Relaxed surfaces of CdZn3Sb2N6 (P21)

Miller indices refer to the conventional cell with roughly a = 5.8 Å, b = 5.5 Å, c = 10.1 Å, beta = 90.3°. A slab's termination, or an adsorbate's site, needn't be the most stable one. Unless it was free, the lattice is the bulk crystal's, which may come from another functional.

A (001) slab with O added as an adsorbate (2 Cd, 12 N, 1 O, 4 Sb and 6 Zn atoms), relaxed in r2SCAN+rVV10 with the first 16 atoms held:
25
Lattice="5.4356 0 0 0 5.8393 0 0 0 22.944" pbc="T T F"
N 0.742 3.217 6.04
Cd 5.387 5.241 6.002
N 3.218 5.401 6.036
Zn 2.61 3.585 6.35
Sb 2.791 0.463 7.724
N 3.487 2.388 7.741
Sb 0.094 2.499 7.739
N 0.764 0.59 7.827
N 0.691 3.428 9.387
N 3.415 5.388 9.364
Zn 2.728 3.484 9.47
Zn 0.01 5.337 9.473
Zn 2.728 0.552 10.971
Zn 0.011 2.405 10.974
N 0.697 0.501 11.08
N 3.409 2.461 11.057
N 3.464 5.276 12.631
Sb 2.8 3.35 12.725
N 0.748 3.48 12.722
Sb 0.057 5.422 12.701
Zn 5.281 2.386 14.14
N 3.385 2.568 14.399
N 0.445 0.519 14.578
Cd 2.831 0.446 14.753
O 4.969 5.776 15.434

A (001) slab with O added as an adsorbate (2 Cd, 12 N, 1 O, 4 Sb and 6 Zn atoms), relaxed in r2SCAN+rVV10 with the first 16 atoms held:
25
Lattice="5.4356 0 0 0 5.8393 0 0 0 22.944" pbc="T T F"
N 0.742 3.217 6.04
Cd 5.387 5.241 6.002
N 3.218 5.401 6.036
Zn 2.61 3.585 6.35
Sb 2.791 0.463 7.724
N 3.487 2.388 7.741
Sb 0.094 2.499 7.739
N 0.764 0.59 7.827
N 0.691 3.428 9.387
N 3.415 5.388 9.364
Zn 2.728 3.484 9.47
Zn 0.01 5.337 9.473
Zn 2.728 0.552 10.971
Zn 0.011 2.405 10.974
N 0.697 0.501 11.08
N 3.409 2.461 11.057
N 3.492 5.292 12.642
Sb 2.778 3.389 12.688
N 0.737 3.533 12.669
Sb 0.086 5.471 12.749
N 0.57 0.568 14.405
Zn 0.248 2.457 14.367
Cd 2.814 0.547 14.53
N 3.066 2.776 14.645
O 4.215 3.425 15.136

A (001) slab with O added as an adsorbate (2 Cd, 12 N, 1 O, 4 Sb and 6 Zn atoms), relaxed in r2SCAN+rVV10 with the first 16 atoms held:
25
Lattice="5.4356 0 0 0 5.8393 0 0 0 22.944" pbc="T T F"
N 0.742 3.217 6.04
Cd 5.387 5.241 6.002
N 3.218 5.401 6.036
Zn 2.61 3.585 6.35
Sb 2.791 0.463 7.724
N 3.487 2.388 7.741
Sb 0.094 2.499 7.739
N 0.764 0.59 7.827
N 0.691 3.428 9.387
N 3.415 5.388 9.364
Zn 2.728 3.484 9.47
Zn 0.01 5.337 9.473
Zn 2.728 0.552 10.971
Zn 0.011 2.405 10.974
N 0.697 0.501 11.08
N 3.409 2.461 11.057
N 3.422 5.296 12.576
Sb 2.819 3.375 12.712
N 0.778 3.481 12.663
Sb 0.02 5.403 12.679
Zn 5.429 2.672 14.327
N 3.515 2.799 14.44
N 0.03 0.071 14.65
Cd 3.15 0.627 14.654
O 0.969 1.119 14.99

A (001) slab with S added as an adsorbate (2 Cd, 12 N, 1 S, 4 Sb and 6 Zn atoms), relaxed in r2SCAN+rVV10 with the first 16 atoms held:
25
Lattice="5.4356 0 0 0 5.8393 0 0 0 22.944" pbc="T T F"
N 0.742 3.217 6.04
Cd 5.387 5.241 6.002
N 3.218 5.401 6.036
Zn 2.61 3.585 6.35
Sb 2.791 0.463 7.724
N 3.487 2.388 7.741
Sb 0.094 2.499 7.739
N 0.764 0.59 7.827
N 0.691 3.428 9.387
N 3.415 5.388 9.364
Zn 2.728 3.484 9.47
Zn 0.01 5.337 9.473
Zn 2.728 0.552 10.971
Zn 0.011 2.405 10.974
N 0.697 0.501 11.08
N 3.409 2.461 11.057
N 3.468 5.297 12.629
Sb 2.776 3.399 12.658
N 0.736 3.55 12.673
Sb 0.061 5.508 12.753
N 0.452 0.614 14.412
Zn 0.121 2.532 14.392
N 3.401 2.613 14.442
Cd 2.663 0.316 14.696
S 2.338 3.542 15.575

A (001) slab with S added as an adsorbate (2 Cd, 12 N, 1 S, 4 Sb and 6 Zn atoms), relaxed in r2SCAN+rVV10 with the first 16 atoms held:
25
Lattice="5.4356 0 0 0 5.8393 0 0 0 22.944" pbc="T T F"
N 0.742 3.217 6.04
Cd 5.387 5.241 6.002
N 3.218 5.401 6.036
Zn 2.61 3.585 6.35
Sb 2.791 0.463 7.724
N 3.487 2.388 7.741
Sb 0.094 2.499 7.739
N 0.764 0.59 7.827
N 0.691 3.428 9.387
N 3.415 5.388 9.364
Zn 2.728 3.484 9.47
Zn 0.01 5.337 9.473
Zn 2.728 0.552 10.971
Zn 0.011 2.405 10.974
N 0.697 0.501 11.08
N 3.409 2.461 11.057
Sb 2.79 3.421 12.646
N 3.497 5.311 12.606
N 0.761 3.564 12.705
Sb 0.094 5.505 12.769
Zn 0.059 2.44 14.253
N 3.4 2.536 14.341
N 0.636 0.611 14.394
Cd 2.814 0.295 14.729
S 3.929 3.765 15.563

A (001) slab with S added as an adsorbate (2 Cd, 12 N, 1 S, 4 Sb and 6 Zn atoms), relaxed in r2SCAN+rVV10 with the first 16 atoms held:
25
Lattice="5.4356 0 0 0 5.8393 0 0 0 22.944" pbc="T T F"
N 0.742 3.217 6.04
Cd 5.387 5.241 6.002
N 3.218 5.401 6.036
Zn 2.61 3.585 6.35
Sb 2.791 0.463 7.724
N 3.487 2.388 7.741
Sb 0.094 2.499 7.739
N 0.764 0.59 7.827
N 0.691 3.428 9.387
N 3.415 5.388 9.364
Zn 2.728 3.484 9.47
Zn 0.01 5.337 9.473
Zn 2.728 0.552 10.971
Zn 0.011 2.405 10.974
N 0.697 0.501 11.08
N 3.409 2.461 11.057
N 3.433 5.291 12.542
Sb 2.826 3.367 12.712
N 0.782 3.478 12.677
Sb 0.017 5.381 12.67
N 3.528 2.742 14.404
Zn 0.01 2.833 14.45
Cd 3.19 0.558 14.676
N 5.343 5.65 14.689
S 0.887 0.963 15.528

A (001) slab (2 Cd, 12 N, 4 Sb and 6 Zn atoms), relaxed in r2SCAN+rVV10 with the first 16 atoms held:
24
Lattice="5.4356 0 0 0 5.8393 0 0 0 22.944" pbc="T T F"
N 0.742 3.217 6.04
Cd 5.387 5.241 6.002
N 3.218 5.401 6.036
Zn 2.61 3.585 6.35
Sb 2.791 0.463 7.724
N 3.487 2.388 7.741
Sb 0.094 2.499 7.739
N 0.764 0.59 7.827
N 0.691 3.428 9.387
N 3.415 5.388 9.364
Zn 2.728 3.484 9.47
Zn 0.01 5.337 9.473
Zn 2.728 0.552 10.971
Zn 0.011 2.405 10.974
N 0.697 0.501 11.08
N 3.409 2.461 11.057
N 3.482 5.298 12.615
Sb 2.815 3.389 12.706
N 0.773 3.504 12.706
Sb 0.073 5.426 12.719
Zn 5.332 2.304 14.095
N 0.501 0.486 14.409
Cd 2.668 0.65 14.436
N 3.465 2.673 14.405

A (001) slab (2 Cd, 12 N, 4 Sb and 6 Zn atoms), relaxed in HSE06+D4 with the first 16 atoms held:
24
Lattice="5.4356 0 0 0 5.8393 0 0 0 22.944" pbc="T T F"
N 0.742 3.217 6.04
Cd 5.387 5.241 6.002
N 3.218 5.401 6.036
Zn 2.61 3.585 6.35
Sb 2.791 0.463 7.724
N 3.487 2.388 7.741
Sb 0.094 2.499 7.739
N 0.764 0.59 7.827
N 0.691 3.428 9.387
N 3.415 5.388 9.364
Zn 2.728 3.484 9.47
Zn 0.01 5.337 9.473
Zn 2.728 0.552 10.971
Zn 0.011 2.405 10.974
N 0.697 0.501 11.08
N 3.409 2.461 11.057
N 3.5 5.283 12.603
Sb 2.817 3.394 12.681
N 0.789 3.521 12.689
Sb 0.078 5.422 12.697
Zn 5.34 2.311 14.073
N 0.521 0.489 14.359
Cd 2.673 0.65 14.393
N 3.463 2.66 14.357

A (001) slab with O added as an adsorbate (2 Cd, 12 N, 1 O, 4 Sb and 6 Zn atoms), relaxed in HSE06+D4 with the first 16 atoms held:
25
Lattice="5.4356 0 0 0 5.8393 0 0 0 22.944" pbc="T T F"
N 0.742 3.217 6.04
Cd 5.387 5.241 6.002
N 3.218 5.401 6.036
Zn 2.61 3.585 6.35
Sb 2.791 0.463 7.724
N 3.487 2.388 7.741
Sb 0.094 2.499 7.739
N 0.764 0.59 7.827
N 0.691 3.428 9.387
N 3.415 5.388 9.364
Zn 2.728 3.484 9.47
Zn 0.01 5.337 9.473
Zn 2.728 0.552 10.971
Zn 0.011 2.405 10.974
N 0.697 0.501 11.08
N 3.409 2.461 11.057
N 3.485 5.256 12.595
Sb 2.809 3.356 12.701
N 0.773 3.508 12.708
Sb 0.051 5.404 12.664
Zn 5.305 2.385 14.128
N 3.399 2.563 14.348
N 0.476 0.495 14.438
Cd 2.862 0.458 14.7
O 4.982 5.723 15.307

A (001) slab with S added as an adsorbate (2 Cd, 12 N, 1 S, 4 Sb and 6 Zn atoms), relaxed in HSE06+D4 with the first 16 atoms held:
25
Lattice="5.4356 0 0 0 5.8393 0 0 0 22.944" pbc="T T F"
N 0.742 3.217 6.04
Cd 5.387 5.241 6.002
N 3.218 5.401 6.036
Zn 2.61 3.585 6.35
Sb 2.791 0.463 7.724
N 3.487 2.388 7.741
Sb 0.094 2.499 7.739
N 0.764 0.59 7.827
N 0.691 3.428 9.387
N 3.415 5.388 9.364
Zn 2.728 3.484 9.47
Zn 0.01 5.337 9.473
Zn 2.728 0.552 10.971
Zn 0.011 2.405 10.974
N 0.697 0.501 11.08
N 3.409 2.461 11.057
Sb 2.778 3.406 12.635
N 3.489 5.278 12.614
N 0.756 3.563 12.651
Sb 0.067 5.494 12.725
N 0.474 0.604 14.359
Zn 0.124 2.521 14.355
N 3.396 2.611 14.387
Cd 2.664 0.313 14.641
S 2.354 3.545 15.52
